Relaxed surfaces of FeCoP (Pnma)

Miller indices refer to the conventional cell with roughly a = 5.7 Å, b = 3.5 Å, c = 6.5 Å. A slab's termination, or an adsorbate's site, needn't be the most stable one. Unless it was free, the lattice is the bulk crystal's, which may come from another functional.

A (112) slab with H added as an adsorbate (16 Co, 16 Fe, 1 H and 16 P atoms, net moment 48.2 μB), relaxed in r2SCAN with the first 24 atoms held:
49
Lattice="6.727 0 0 -3.1406 8.7775 0 0 0 21.8289" pbc="T T F"
P -0.654 4.325 5.768
Co 0.672 6.053 5.793
P 2.025 2.187 5.877
Co 1.391 0.176 6.32
Fe 3.86 3.777 6.311
Co 3.84 1.175 6.449
Fe -0.447 1.988 6.511
Fe 2.423 8.016 6.483
P 0.096 7.889 6.646
P 2.669 5.714 6.682
Fe -1.735 6.241 6.698
Co 1.319 3.942 6.858
Co -0.897 4.133 8.015
P 0.18 0.185 8.069
P 4.441 2.389 8.08
Fe 2.072 1.822 8.326
Fe 0.813 6.111 8.375
Co 3.344 6.865 8.529
Co -1.076 7.947 8.587
Fe 3.283 4.273 8.735
Fe 1.371 8.722 8.654
P 0.978 3.63 9.034
Co -0.428 1.926 9.146
P -1.516 5.863 9.124
Co 4.012 2.104 10.19
P 1.972 6.954 10.216
P 2.607 0.4 10.298
Fe -2.84 8.547 10.59
Fe -0.929 4.085 10.661
Co 1.519 4.87 10.724
Co 3.837 5.943 10.809
Fe 1.498 2.212 11.011
Fe -0.371 6.704 10.952
P 3.39 3.851 11.233
P 5.878 1.637 11.25
Co 1.346 8.681 11.322
Co 2.266 0.089 12.471
Fe 2.174 6.543 12.647
P 0.346 4.942 12.653
P -2.249 7.087 12.657
Fe 4.006 2.034 12.831
Co -0.265 2.863 12.898
Fe 4.722 4.773 12.855
Fe 6.458 0.241 13.033
Co 2.175 3.858 12.986
P 1.558 1.845 13.446
Co -0.275 6.746 13.545
P 1.099 8.419 13.556
H 5.065 3.218 13.729

A (112) slab with H added as an adsorbate (16 Co, 16 Fe, 1 H and 16 P atoms, net moment 47.9 μB), relaxed in r2SCAN with the first 24 atoms held:
49
Lattice="6.727 0 0 -3.1406 8.7775 0 0 0 21.8289" pbc="T T F"
P -0.654 4.325 5.768
Co 0.672 6.053 5.793
P 2.025 2.187 5.877
Co 1.391 0.176 6.32
Fe 3.86 3.777 6.311
Co 3.84 1.175 6.449
Fe -0.447 1.988 6.511
Fe 2.423 8.016 6.483
P 0.096 7.889 6.646
P 2.669 5.714 6.682
Fe -1.735 6.241 6.698
Co 1.319 3.942 6.858
Co -0.897 4.133 8.015
P 0.18 0.185 8.069
P 4.441 2.389 8.08
Fe 2.072 1.822 8.326
Fe 0.813 6.111 8.375
Co 3.344 6.865 8.529
Co -1.076 7.947 8.587
Fe 3.283 4.273 8.735
Fe 1.371 8.722 8.654
P 0.978 3.63 9.034
Co -0.428 1.926 9.146
P -1.516 5.863 9.124
Co 4.015 2.102 10.184
P 1.964 6.936 10.206
P 2.613 0.395 10.296
Fe -2.837 8.551 10.579
Fe -0.945 4.086 10.686
Co 1.517 4.853 10.744
Co 3.825 5.944 10.802
Fe 1.523 2.21 11
Fe -0.37 6.687 10.952
P 5.876 1.626 11.239
P 3.395 3.842 11.252
Co 1.346 8.662 11.315
Co 2.272 0.089 12.471
P -2.246 7.1 12.621
P 0.35 4.934 12.683
Fe 2.162 6.564 12.655
Fe 4.066 2.027 12.807
Co -0.234 2.859 12.851
Fe 4.721 4.752 12.881
Fe 6.455 0.255 13.036
Co 2.206 3.858 13.042
P 1.556 1.836 13.441
Co -0.286 6.753 13.552
P 1.1 8.437 13.555
H 3.332 4.521 13.949

A (112) slab (16 Co, 16 Fe and 16 P atoms, net moment 48.5 μB), relaxed in r2SCAN with the first 24 atoms held:
48
Lattice="6.727 0 0 -3.1406 8.7775 0 0 0 21.8289" pbc="T T F"
P -0.654 4.325 5.768
Co 0.672 6.053 5.793
P 2.025 2.187 5.877
Co 1.391 0.176 6.32
Fe 3.86 3.777 6.311
Co 3.84 1.175 6.449
Fe -0.447 1.988 6.511
Fe 2.423 8.016 6.483
P 0.096 7.889 6.646
P 2.669 5.714 6.682
Fe -1.735 6.241 6.698
Co 1.319 3.942 6.858
Co -0.897 4.133 8.015
P 0.18 0.185 8.069
P 4.441 2.389 8.08
Fe 2.072 1.822 8.326
Fe 0.813 6.111 8.375
Co 3.344 6.865 8.529
Co -1.076 7.947 8.587
Fe 3.283 4.273 8.735
Fe 1.371 8.722 8.654
P 0.978 3.63 9.034
Co -0.428 1.926 9.146
P -1.516 5.863 9.124
Co 4.014 2.104 10.182
P 1.967 6.948 10.212
P 2.608 0.4 10.294
Fe -2.843 8.551 10.59
Fe -0.924 4.088 10.676
Co 1.525 4.863 10.738
Co 3.83 5.945 10.802
Fe -0.368 6.699 10.949
Fe 1.515 2.212 11.001
P 5.874 1.64 11.248
P 3.409 3.845 11.26
Co 1.343 8.676 11.315
Co 2.264 0.092 12.467
Fe 2.178 6.562 12.642
P -2.248 7.108 12.644
P 0.358 4.938 12.682
Fe 4.037 2.038 12.816
Fe 4.747 4.793 12.848
Co -0.254 2.867 12.875
Fe 6.447 0.266 13.04
Co 2.198 3.856 13.006
P 1.559 1.846 13.448
Co -0.265 6.755 13.536
P 1.096 8.452 13.556

A (112) slab with CH3 added as an adsorbate (1 C, 16 Co, 16 Fe, 3 H and 16 P atoms, net moment 47.9 μB), relaxed in r2SCAN with the first 24 atoms held:
52
Lattice="6.727 0 0 -3.1406 8.7775 0 0 0 21.8289" pbc="T T F"
P -0.654 4.325 5.768
Co 0.672 6.053 5.793
P 2.025 2.187 5.877
Co 1.391 0.176 6.32
Fe 3.86 3.777 6.311
Co 3.84 1.175 6.449
Fe -0.447 1.988 6.511
Fe 2.423 8.016 6.483
P 0.096 7.889 6.646
P 2.669 5.714 6.682
Fe -1.735 6.241 6.698
Co 1.319 3.942 6.858
Co -0.897 4.133 8.015
P 0.18 0.185 8.069
P 4.441 2.389 8.08
Fe 2.072 1.822 8.326
Fe 0.813 6.111 8.375
Co 3.344 6.865 8.529
Co -1.076 7.947 8.587
Fe 3.283 4.273 8.735
Fe 1.371 8.722 8.654
P 0.978 3.63 9.034
Co -0.428 1.926 9.146
P -1.516 5.863 9.124
Co 4.01 2.113 10.182
P 1.955 6.927 10.194
P 2.613 0.4 10.289
Fe -2.838 8.536 10.586
Fe -0.941 4.081 10.685
Co 1.51 4.842 10.76
Co 3.821 5.929 10.801
Fe -0.37 6.701 10.906
Fe 1.525 2.218 11.005
P 5.873 1.644 11.238
P 3.391 3.842 11.286
Co 1.346 8.669 11.307
Co 2.269 0.097 12.46
Fe 2.159 6.59 12.611
P -2.232 7.097 12.597
P 0.325 4.927 12.678
Fe 4.059 2.015 12.786
Co -0.241 2.86 12.859
Fe 4.67 4.741 12.933
Fe 6.449 0.249 13.012
Co 2.22 3.897 13.101
P 1.547 1.843 13.428
Co -0.274 6.769 13.528
P 1.091 8.469 13.56
C 3.274 4.536 14.727
H 4.365 4.751 14.862
H 2.777 5.43 15.107
H 3.101 3.707 15.412

A (112) slab with CH3 added as an adsorbate (1 C, 16 Co, 16 Fe, 3 H and 16 P atoms, net moment 47.9 μB), relaxed in r2SCAN with the first 24 atoms held:
52
Lattice="6.727 0 0 -3.1406 8.7775 0 0 0 21.8289" pbc="T T F"
P -0.654 4.325 5.768
Co 0.672 6.053 5.793
P 2.025 2.187 5.877
Co 1.391 0.176 6.32
Fe 3.86 3.777 6.311
Co 3.84 1.175 6.449
Fe -0.447 1.988 6.511
Fe 2.423 8.016 6.483
P 0.096 7.889 6.646
P 2.669 5.714 6.682
Fe -1.735 6.241 6.698
Co 1.319 3.942 6.858
Co -0.897 4.133 8.015
P 0.18 0.185 8.069
P 4.441 2.389 8.08
Fe 2.072 1.822 8.326
Fe 0.813 6.111 8.375
Co 3.344 6.865 8.529
Co -1.076 7.947 8.587
Fe 3.283 4.273 8.735
Fe 1.371 8.722 8.654
P 0.978 3.63 9.034
Co -0.428 1.926 9.146
P -1.516 5.863 9.124
Co 4.005 2.114 10.191
P 1.97 6.958 10.21
P 2.611 0.405 10.296
Fe -2.833 8.53 10.587
Fe -0.943 4.067 10.664
Co 1.513 4.873 10.717
Co 3.836 5.935 10.807
Fe -0.371 6.734 10.883
Fe 1.476 2.207 11.023
P 5.868 1.658 11.264
P 3.384 3.853 11.252
Co 1.352 8.691 11.322
Co 2.278 0.091 12.469
P 0.303 4.933 12.607
Fe 2.179 6.554 12.618
P -2.209 7.059 12.628
Fe 4.016 2.058 12.861
Fe 4.669 4.734 12.893
Fe 6.478 0.21 12.977
Co -0.3 2.854 12.957
Co 2.124 3.874 12.973
P 1.557 1.844 13.436
Co -0.234 6.744 13.506
P 1.113 8.438 13.558
C 5.024 3.28 14.511
H 4.673 4.275 14.864
H 4.351 2.556 14.987
H -0.721 3.138 14.99
